Relaxed structures from a DFT study of these cases:
- a Si dangling bond (backed by two Si and one O) with added Cl near the interface of HfO2 on Si(001)
- a Si dangling bond (backed by two Si and one O) near the interface of HfO2 on Si(001)

They can include metastable forms and reference structures, such as a clean host or a free molecule. Learned potentials proposed many of the starting structures, and made any amorphous part.

A periodic cell (ClH3Hf39O90Si104), relaxed in r2SCAN:
237
Lattice="10.8885 0 0 0 10.8885 0 -0.3885 -0.5417 31.6355" pbc="T T T"
Si 5.663 4.911 0.095
O 1.345 9.259 0.193
O 1.23 4.109 0.25
Si 7.618 8.264 0.341
Si 0.167 10.401 0.415
Si 5.4 10.655 0.434
Si 2.42 2.992 0.499
Si 7.879 2.661 0.575
Si 0.013 5.13 0.656
Si 2.371 8.226 0.91
Si 1.251 1.245 1.665
Si 6.619 6.562 1.661
Si 9.325 9.36 1.666
Si 4.07 4.065 1.753
Si 6.631 1.194 1.875
Si 9.335 3.946 1.91
Si 3.977 9.498 1.946
Si 1.137 6.657 2.036
Si 10.754 2.528 3.14
Si 5.329 7.973 3.139
Si 8.058 10.724 3.144
Si 2.57 -0.005 3.201
Si 5.283 2.631 3.175
Si 2.67 5.333 3.213
Si 8.004 5.389 3.187
Si 10.621 8.083 3.217
Si 9.385 1.219 4.532
Si 1.245 3.939 4.495
Si 6.649 3.996 4.535
Si 6.684 9.368 4.5
Si 1.174 9.463 4.512
Si 3.934 1.305 4.579
Si 3.947 6.722 4.584
Si 9.345 6.708 4.599
Si 10.729 -0.1 5.927
Si 2.571 2.639 5.938
Si 8.026 2.619 5.873
Si 5.299 5.347 5.93
Si 10.772 5.329 5.866
Si 2.548 8.095 5.883
Si 8.004 8.072 5.944
Si 5.318 10.771 5.857
Si 6.661 1.256 7.25
Si 9.395 3.985 7.232
Si 3.932 9.444 7.236
Si 1.201 1.274 7.275
Si 3.928 4.003 7.303
Si 1.212 6.71 7.263
Si 6.649 6.719 7.29
Si 9.37 9.433 7.299
Si 2.58 -0.084 8.602
Si 5.302 2.621 8.632
Si 10.739 2.648 8.625
Si 8.043 5.359 8.597
Si 5.272 8.085 8.623
Si 10.737 8.068 8.642
Si 8.01 -0.084 8.654
Si 2.571 5.371 8.663
Si 3.91 1.269 9.992
Si 9.383 1.302 9.993
Si 1.197 3.999 10.02
Si 6.681 4.021 9.959
Si 3.944 6.734 10.02
Si 9.375 6.701 10.006
Si 1.233 9.448 9.972
Si 6.617 9.442 10.005
Si -0.11 -0.053 11.322
Si 8.04 2.701 11.337
Si 7.966 8.042 11.343
Si 5.248 -0.08 11.372
Si 2.565 2.631 11.377
Si 5.324 5.352 11.355
Si 10.741 5.367 11.397
Si 2.581 8.11 11.36
Si 6.599 1.387 12.624
Si 9.369 9.455 12.574
Si 3.953 3.995 12.712
Si 1.254 6.736 12.721
Si 1.212 1.284 12.781
Si 9.381 4.021 12.788
Si 6.639 6.689 12.791
Si 3.899 9.449 12.786
Si 8.005 0.005 13.806
Si 10.705 8.122 13.957
Si 5.289 2.667 14.129
Si 2.662 5.38 14.086
Si 5.241 8.05 14.135
Si 2.561 -0.061 14.192
Si -0.106 2.691 14.16
Si 8.011 5.34 14.2
Si 6.695 9.565 15.159
Si 9.257 1.289 15.295
Si 9.476 6.747 15.41
Si 1.131 9.398 15.436
Si 1.322 4.068 15.512
Si 3.975 1.285 15.567
Si 6.606 4.003 15.609
Si 3.935 6.696 15.63
Si 8.132 8.329 16.45
Si 10.342 10.587 16.574
Si 0.346 5.847 16.713
Si 1.999 7.593 16.656
Si 5.567 -0.029 16.754
Si 7.703 2.273 16.778
Si 2.921 2.949 16.893
Si 5.151 5.192 17.113
O 9.194 9.473 17.218
O 6.661 1.087 17.325
O 7.001 7.645 17.356
O 4.037 4.006 17.576
O 10.59 0.433 18.032
H 8.41 2.816 17.965
O 5.013 9.894 17.98
H 2.192 8.014 18.062
O -0.02 5.419 18.228
O 2.336 2.323 18.283
O 5.725 5.763 18.541
Hf 5.968 8.026 19.038
Hf 9.218 10.264 19.324
O 7.698 9.025 19.422
Hf 0.987 1.429 19.479
O 3.905 7.926 19.601
O 1.669 10.325 19.568
Hf 3.676 10.039 19.73
O 10.568 2.873 19.801
O 8.08 0.938 19.898
O 4.331 1.102 19.939
O 8.578 6.192 19.87
Hf 10.11 4.898 19.982
O 5.97 3.054 20.054
Hf 3.938 3.21 20.233
O 10.097 8.785 20.336
O 2.475 4.601 20.503
Hf 6.823 4.994 20.463
O 8.5 3.818 20.672
O 5.48 9.771 20.654
O 10.477 0.416 20.802
Hf 6.245 0.934 20.794
O 6.506 7.16 20.75
O 2.085 2.016 21.082
O 4.809 5.102 21.078
Hf 3.339 6.665 21.167
Hf 8.362 7.896 21.193
Hf 9.204 2.052 21.398
Hf 0.854 9.629 21.504
O 0.335 5.333 21.561
O 1.519 7.695 21.604
O 2.951 10.119 21.66
O 7.616 9.958 21.909
O 7.305 1.99 22.201
O 4.049 2.926 22.267
Hf 1.652 3.866 22.301
O 9.13 6.413 22.444
O 4.421 7.719 22.359
O 6.895 5.002 22.516
O -0.232 2.877 22.573
O 5.237 0.53 22.668
Hf 3.189 0.924 22.769
Hf 5.685 9.182 22.785
O 10.188 8.802 22.888
O 3.031 5.478 22.962
Hf 0.154 6.825 23.023
O 1.077 -0.177 23.28
Hf 5.016 4.577 23.254
O 7.401 8.023 23.264
O 9.211 0.835 23.435
O 2.031 2.326 23.703
Hf 8.614 9.816 23.745
Hf 7.829 6.068 24.041
Hf 0.204 1.543 24.114
Hf 6.783 1.552 24.114
O 0.855 5.103 24.083
O 6.02 3.323 24.434
O 1.639 7.793 24.368
O 3.303 -0.179 24.518
O 5.711 6.06 24.536
O 6.67 10.422 24.454
O 4.952 8.675 24.786
O 9.925 6.718 24.862
Hf 2.613 6.051 24.978
O 3.673 4.3 25.142
O 8.54 4.485 25.244
Hf 1.665 9.644 25.288
O 5.114 1.421 25.622
O 0.237 2.922 25.57
O 8.854 9.686 25.735
O 0.713 0.456 25.816
O 7.971 1.572 25.813
Hf 10.514 4.873 25.796
O 7.638 7.111 25.86
Hf 4.78 10.361 25.94
Hf 5.659 7.33 26.108
Hf 4.364 3.054 26.478
O 3.648 6.915 26.513
O 1.407 5.736 26.57
Hf 9.392 7.836 26.591
O 0.34 8.766 26.75
O 3.056 9.598 26.815
Hf 7.791 3.346 26.874
O 5.938 4.263 26.953
O 6.242 9.281 27.069
Hf 7.992 -0.064 27.357
Hf 0.461 1.878 27.391
O 2.49 2.756 27.379
O 9.757 3.442 27.387
O 9.876 6.053 27.531
O 9.809 0.553 27.902
O 4.511 0.438 28.016
O 7.099 1.783 28.091
O 6.096 6.778 28.116
Hf 2.358 6.73 28.161
O 8.871 8.951 28.242
O 1.424 0.283 28.558
O 3.707 5.319 28.673
Hf -0.05 9.764 28.68
O 4.724 3.032 28.789
O 7.811 4.398 28.79
Hf 3.147 10.032 28.848
Hf 5.865 4.957 28.897
Hf 10.091 4.683 29.04
O 1.666 8.535 29.011
O 0.513 3.023 29.118
O 6.929 -0.369 29.24
Hf 2.494 3.659 29.192
O 1.192 5.402 29.157
O 4.41 8.531 29.178
Hf 6.388 8.547 29.177
Hf 5.657 1.288 29.395
O 7.45 7.275 30.43
O 10.249 10.183 30.533
O 4.448 -0.032 30.698
O 2.736 2.318 30.671
O 9.793 5.121 30.952
H 8.245 1.414 31.128
Cl 3.132 6.603 31.172
O 6.255 2.915 31.36
O 6.095 8.947 31.543

A periodic cell (ClH3Hf39O90Si104), relaxed in r2SCAN:
237
Lattice="10.8885 0 0 0 10.8885 0 -0.3885 -0.5417 31.6355" pbc="T T T"
O 1.361 9.322 0.192
O 1.199 4.16 0.287
Si 7.637 8.39 0.396
Si 0.177 10.46 0.406
Si 5.378 10.731 0.436
Si 2.41 3.079 0.548
Si 10.867 5.192 0.643
Si 5.851 4.954 0.715
Si 7.465 3.168 0.756
Si 2.369 8.264 0.907
Si 1.237 1.318 1.682
Si 9.33 9.477 1.707
Si 6.542 1.341 1.872
Si 9.311 4.037 1.939
Si 3.984 4.114 1.925
Si 6.684 6.795 1.889
Si 1.087 6.734 2.041
Si 3.951 9.573 1.952
Si 8.021 -0.018 3.128
Si 2.544 0.06 3.222
Si 10.731 2.609 3.154
Si 5.289 8.131 3.246
Si 10.598 8.165 3.25
Si 5.215 2.67 3.296
Si 2.591 5.439 3.288
Si 8.045 5.485 3.3
Si 1.196 4.016 4.547
Si 1.155 9.535 4.543
Si 6.674 9.518 4.546
Si 9.358 1.312 4.554
Si 6.628 4.074 4.584
Si 3.911 6.813 4.636
Si 3.878 1.345 4.663
Si 9.36 6.808 4.688
Si 5.293 -0.035 5.931
Si 10.698 -0.026 5.944
Si 8.005 2.696 5.916
Si 10.758 5.403 5.939
Si 2.518 8.176 5.934
Si 2.525 2.712 5.986
Si 5.269 5.425 5.965
Si 7.979 8.176 5.978
Si 1.163 1.338 7.309
Si 6.642 1.337 7.299
Si 3.904 4.07 7.334
Si 9.368 4.056 7.279
Si 1.202 6.78 7.318
Si 6.626 6.801 7.312
Si 3.911 9.508 7.286
Si 9.352 9.513 7.335
Si 2.552 -0.017 8.633
Si 8.014 5.433 8.625
Si 7.989 -0.017 8.69
Si 5.278 2.693 8.669
Si 10.71 2.709 8.662
Si 2.556 5.432 8.703
Si 5.249 8.143 8.661
Si 10.712 8.135 8.675
Si 3.887 1.329 10.018
Si 9.362 1.358 10.028
Si 1.179 4.052 10.046
Si 6.66 4.088 9.987
Si 9.353 6.761 10.033
Si 1.215 9.507 9.999
Si 6.6 9.497 10.032
Si 3.932 6.786 10.056
Si -0.129 -0.002 11.347
Si 5.225 -0.03 11.389
Si 2.543 2.683 11.404
Si 8.017 2.757 11.357
Si 5.306 5.403 11.387
Si 10.72 5.416 11.415
Si 7.944 8.094 11.37
Si 2.561 8.159 11.38
Si 6.581 1.433 12.633
Si 9.355 9.499 12.593
Si 3.938 4.038 12.733
Si 1.241 6.775 12.735
Si 1.194 1.329 12.802
Si 9.365 4.065 12.803
Si 6.624 6.733 12.816
Si 3.883 9.492 12.799
Si 7.988 0.051 13.812
Si 10.688 8.152 13.964
Si 5.272 2.699 14.14
Si 2.648 5.419 14.103
Si 5.219 8.089 14.149
Si 2.543 -0.025 14.2
Si -0.126 2.731 14.176
Si 7.996 5.373 14.213
Si 6.686 9.597 15.153
Si 9.239 1.325 15.307
Si 9.471 6.767 15.417
Si 1.122 9.421 15.433
Si 1.314 4.095 15.521
Si 3.965 1.306 15.57
Si 6.597 4.024 15.613
Si 3.924 6.729 15.647
Si 8.114 8.342 16.432
Si 10.328 10.602 16.554
Si 5.555 -0.015 16.75
Si 0.342 5.869 16.721
Si 1.984 7.623 16.666
Si 7.682 2.294 16.797
Si 2.914 2.964 16.894
Si 5.145 5.204 17.106
O 9.182 9.485 17.195
O 6.636 1.108 17.334
O 6.975 7.646 17.32
O 4.032 4.02 17.575
O 10.589 0.427 18.016
H 8.382 2.84 17.985
O 5.003 9.885 17.955
H 2.158 8.056 18.07
O -0.009 5.416 18.231
O 2.355 2.322 18.29
O 5.739 5.756 18.532
Hf 5.975 7.997 19.029
Hf 9.231 10.224 19.3
O 7.721 8.976 19.393
Hf 0.995 1.392 19.456
O 1.671 10.287 19.529
O 3.908 7.881 19.567
Hf 3.674 9.991 19.693
O 10.574 2.835 19.775
O 8.575 6.145 19.831
O 8.088 0.893 19.865
O 4.327 1.054 19.918
O 5.974 3.007 20.01
Hf 10.113 4.855 19.967
Hf 3.94 3.162 20.19
O 10.119 8.734 20.292
Hf 6.829 4.952 20.427
O 2.482 4.551 20.474
O 8.503 3.771 20.646
O 5.491 9.719 20.605
Hf 6.247 0.891 20.75
O 6.519 7.127 20.741
O 10.487 0.371 20.776
O 4.817 5.051 21.038
O 2.088 1.961 21.062
Hf 3.339 6.607 21.125
Hf 8.388 7.843 21.161
Hf 9.211 2.004 21.368
O 0.353 5.272 21.536
Hf 0.861 9.571 21.466
O 1.525 7.638 21.566
O 2.953 10.063 21.622
O 7.633 9.888 21.87
O 7.31 1.935 22.157
O 4.053 2.873 22.227
Hf 1.668 3.804 22.277
O 4.421 7.662 22.317
O 9.145 6.343 22.401
O -0.222 2.821 22.548
O 6.904 4.95 22.475
O 5.252 0.464 22.625
Hf 3.206 0.864 22.729
Hf 5.705 9.103 22.735
O 10.189 8.731 22.839
O 3.045 5.425 22.923
Hf 0.168 6.76 22.99
Hf 5.029 4.519 23.21
O 7.423 7.959 23.236
O 1.076 -0.255 23.251
O 9.219 0.769 23.383
O 2.045 2.251 23.671
Hf 8.627 9.751 23.704
O 0.875 5.034 24.046
Hf 7.843 6.003 24.003
Hf 0.213 1.473 24.074
Hf 6.792 1.483 24.066
O 1.647 7.724 24.331
O 6.032 3.252 24.369
O 6.676 10.349 24.417
O 3.31 -0.257 24.474
O 5.728 5.99 24.503
O 4.972 8.585 24.738
O 9.942 6.648 24.824
Hf 2.635 5.988 24.936
O 3.678 4.228 25.09
O 8.561 4.41 25.189
Hf 1.666 9.572 25.247
O 0.263 2.851 25.527
O 5.126 1.347 25.56
O 8.003 1.495 25.744
O 8.876 9.603 25.69
O 0.724 0.388 25.78
Hf 10.527 4.793 25.752
O 7.658 7.03 25.83
Hf 4.803 10.278 25.869
Hf 5.682 7.255 26.084
Hf 4.368 2.977 26.42
O 1.417 5.664 26.52
O 3.668 6.834 26.482
Hf 9.418 7.756 26.557
O 0.354 8.7 26.72
Hf 7.803 3.272 26.812
O 3.07 9.488 26.759
O 5.945 4.161 26.874
O 6.261 9.202 27.02
Hf 8.016 -0.142 27.288
O 2.494 2.666 27.34
O 9.779 3.36 27.335
Hf 0.476 1.807 27.351
O 9.894 5.971 27.492
O 4.512 0.324 27.914
O 9.827 0.47 27.858
O 7.109 1.693 27.997
Hf 2.339 6.633 28.108
O 6.131 6.719 28.102
O 8.894 8.87 28.208
O 1.439 0.206 28.536
O 3.686 5.228 28.609
O 4.735 2.924 28.746
O 7.839 4.309 28.714
Hf -0.054 9.7 28.671
Hf 5.866 4.865 28.85
Hf 3.14 9.918 28.77
Hf 10.074 4.596 29.003
O 1.67 8.449 28.973
O 0.513 2.936 29.098
Hf 2.49 3.592 29.149
O 1.185 5.316 29.116
Hf 6.43 8.474 29.149
O 6.965 -0.444 29.177
O 4.458 8.505 29.211
Hf 5.65 1.153 29.263
O 7.505 7.368 30.509
O 10.246 10.191 30.516
O 4.46 -0.002 30.663
O 2.773 2.424 30.748
O 5.441 4.782 30.776
H 7.296 2.273 30.918
O 9.786 5.116 30.903
Cl 3.093 6.589 31.189
O 6.1 9.034 31.611

A periodic cell (ClH3Hf39O90Si104), relaxed in HSE06:
237
Lattice="10.8885 0 0 0 10.8885 0 -0.3885 -0.5417 31.6355" pbc="T T T"
O 6.549 9.633 0.073
O 1.4 9.35 0.22
O 1.213 4.169 0.34
Si 7.664 8.423 0.44
Si 0.205 10.472 0.429
Si 5.466 10.801 0.531
Si 2.419 3.086 0.59
Si 5.878 4.962 0.748
Si -0.004 5.208 0.672
Si 7.498 3.189 0.824
Si 2.406 8.295 0.937
Si 1.25 1.33 1.719
Si 9.367 9.491 1.745
Si 6.704 6.814 1.914
Si 6.604 1.378 1.978
Si 4.01 4.12 1.952
Si 9.338 4.065 1.988
Si 3.99 9.608 1.979
Si 1.116 6.757 2.059
Si 8.073 -0.006 3.186
Si 10.753 2.625 3.191
Si 2.566 0.074 3.251
Si 5.236 2.697 3.35
Si 2.616 5.454 3.307
Si 8.062 5.509 3.333
Si 5.311 8.15 3.272
Si 10.628 8.176 3.281
Si 9.394 1.33 4.601
Si 1.222 4.033 4.571
Si 6.649 4.1 4.62
Si 1.179 9.549 4.571
Si 6.7 9.53 4.576
Si 3.893 1.361 4.696
Si 3.933 6.829 4.657
Si 9.38 6.827 4.717
Si 8.022 2.712 5.942
Si 5.312 -0.024 5.952
Si 10.728 -0.014 5.977
Si 2.542 2.728 6.012
Si 5.287 5.446 5.992
Si 10.776 5.416 5.958
Si 2.538 8.187 5.955
Si 7.999 8.191 6.006
Si 1.184 1.353 7.335
Si 6.658 1.351 7.318
Si 9.387 4.07 7.298
Si 1.218 6.792 7.335
Si 6.644 6.817 7.336
Si 3.93 9.52 7.303
Si 3.921 4.086 7.355
Si 9.371 9.528 7.357
Si 2.57 -0.008 8.648
Si 8.029 5.443 8.639
Si 8.002 -0.005 8.705
Si 5.291 2.704 8.684
Si 10.723 2.72 8.678
Si 2.569 5.443 8.717
Si 10.726 8.144 8.69
Si 5.263 8.155 8.677
Si 3.901 1.338 10.029
Si 9.373 1.37 10.039
Si 6.673 4.098 9.996
Si 9.366 6.771 10.044
Si 1.227 9.517 10.008
Si 6.611 9.51 10.043
Si 1.19 4.063 10.056
Si 3.944 6.797 10.066
Si -0.121 0.006 11.35
Si 5.235 -0.022 11.398
Si 2.55 2.689 11.406
Si 8.026 2.766 11.363
Si 5.315 5.411 11.39
Si 10.729 5.423 11.421
Si 7.952 8.101 11.372
Si 2.569 8.167 11.386
Si 6.588 1.443 12.634
Si 9.361 9.506 12.59
Si 3.944 4.044 12.729
Si 1.248 6.782 12.736
Si 1.2 1.336 12.801
Si 9.372 4.072 12.806
Si 6.631 6.741 12.815
Si 3.889 9.499 12.801
Si 7.991 0.054 13.806
Si 10.691 8.157 13.957
Si 5.274 2.706 14.133
Si 2.651 5.421 14.094
Si 5.222 8.092 14.144
Si 2.545 -0.02 14.196
Si -0.122 2.735 14.172
Si 8 5.38 14.208
Si 6.684 9.604 15.147
Si 9.243 1.326 15.297
Si 9.471 6.777 15.407
Si 1.122 9.424 15.423
Si 1.316 4.101 15.51
Si 3.965 1.315 15.558
Si 6.596 4.031 15.6
Si 3.925 6.727 15.631
Si 8.111 8.35 16.424
Si 10.326 10.602 16.547
Si 1.984 7.619 16.643
Si 5.549 -0.007 16.739
Si 0.338 5.871 16.706
Si 7.679 2.296 16.772
Si 2.913 2.97 16.882
Si 5.142 5.207 17.094
O 9.179 9.49 17.189
O 6.632 1.116 17.308
O 6.975 7.667 17.318
O 4.029 4.026 17.554
O 10.589 0.421 18.009
H 8.376 2.835 17.963
H 2.173 8.048 18.045
O 4.995 9.906 17.952
O -0.025 5.42 18.211
O 2.35 2.323 18.271
O 5.734 5.76 18.517
Hf 5.973 8.003 19.027
Hf 9.229 10.223 19.293
Hf 0.995 1.394 19.444
O 7.721 8.973 19.403
O 1.669 10.293 19.526
O 3.904 7.89 19.566
Hf 3.672 9.996 19.696
O 10.573 2.834 19.771
O 8.576 6.144 19.846
O 8.083 0.883 19.87
O 4.321 1.059 19.938
O 5.963 3.007 20.029
Hf 10.109 4.853 19.951
Hf 3.935 3.168 20.205
O 10.11 8.742 20.297
Hf 6.824 4.954 20.434
O 2.478 4.56 20.483
O 8.5 3.77 20.629
O 5.487 9.723 20.604
O 6.516 7.123 20.73
O 10.487 0.375 20.763
Hf 6.242 0.892 20.757
O 4.81 5.054 21.041
O 2.085 1.975 21.05
Hf 3.332 6.609 21.126
Hf 8.38 7.842 21.163
Hf 9.208 2.006 21.355
O 0.336 5.271 21.531
Hf 0.85 9.57 21.46
O 1.512 7.639 21.568
O 2.938 10.073 21.619
O 7.611 9.883 21.885
O 7.316 1.927 22.159
O 4.038 2.881 22.235
Hf 1.653 3.807 22.276
O 4.413 7.666 22.311
O 9.133 6.351 22.414
O -0.231 2.814 22.543
O 6.895 4.959 22.476
O 5.245 0.47 22.626
Hf 3.199 0.871 22.721
Hf 5.695 9.102 22.739
O 10.176 8.731 22.84
O 3.038 5.429 22.926
Hf 0.153 6.758 22.991
Hf 5.022 4.524 23.215
O 7.411 7.959 23.243
O 1.066 -0.265 23.256
O 9.219 0.759 23.388
O 2.028 2.247 23.658
Hf 8.612 9.747 23.706
O 0.863 5.035 24.045
Hf 7.828 6.003 24.013
Hf 0.203 1.47 24.071
Hf 6.779 1.49 24.066
O 1.631 7.713 24.333
O 6.033 3.257 24.357
O 6.653 10.355 24.425
O 3.306 -0.257 24.464
O 5.721 5.989 24.51
O 4.968 8.577 24.74
O 9.925 6.639 24.829
Hf 2.62 5.976 24.935
O 3.672 4.224 25.095
O 8.546 4.409 25.198
Hf 1.65 9.574 25.218
O 0.241 2.843 25.528
O 5.112 1.36 25.565
O 7.981 1.495 25.748
O 8.848 9.591 25.692
O 0.723 0.391 25.774
Hf 10.506 4.783 25.755
O 7.641 7.02 25.848
Hf 4.812 10.281 25.847
Hf 5.666 7.251 26.1
Hf 4.344 2.975 26.44
O 1.402 5.638 26.516
O 3.647 6.816 26.49
Hf 9.411 7.752 26.555
O 0.333 8.714 26.701
O 3.072 9.466 26.72
Hf 7.786 3.272 26.826
O 5.926 4.151 26.891
O 6.235 9.19 27.023
Hf 8.011 -0.136 27.288
Hf 0.464 1.803 27.349
O 9.768 3.361 27.338
O 2.475 2.658 27.355
O 9.894 5.968 27.498
O 4.499 0.315 27.915
O 9.825 0.458 27.86
O 7.126 1.697 28.014
Hf 2.302 6.586 28.102
O 6.077 6.726 28.134
O 8.896 8.865 28.209
O 1.428 0.189 28.53
O 3.662 5.205 28.629
O 7.824 4.32 28.713
Hf -0.074 9.692 28.678
Hf 3.107 9.889 28.681
O 4.72 2.912 28.754
Hf 5.838 4.854 28.869
O 1.66 8.415 28.93
Hf 10.051 4.586 29.014
O 0.491 2.921 29.1
O 1.167 5.288 29.131
O 6.974 -0.446 29.154
Hf 2.465 3.569 29.176
Hf 6.428 8.484 29.165
Hf 5.645 1.14 29.267
O 4.479 8.612 29.309
O 7.498 7.411 30.546
O 10.271 10.18 30.535
O 4.622 0.144 30.793
O 2.748 2.421 30.777
O 5.459 4.756 30.8
O 9.801 5.096 30.922
H 7.337 2.269 30.999
Cl 3.1 6.61 31.211
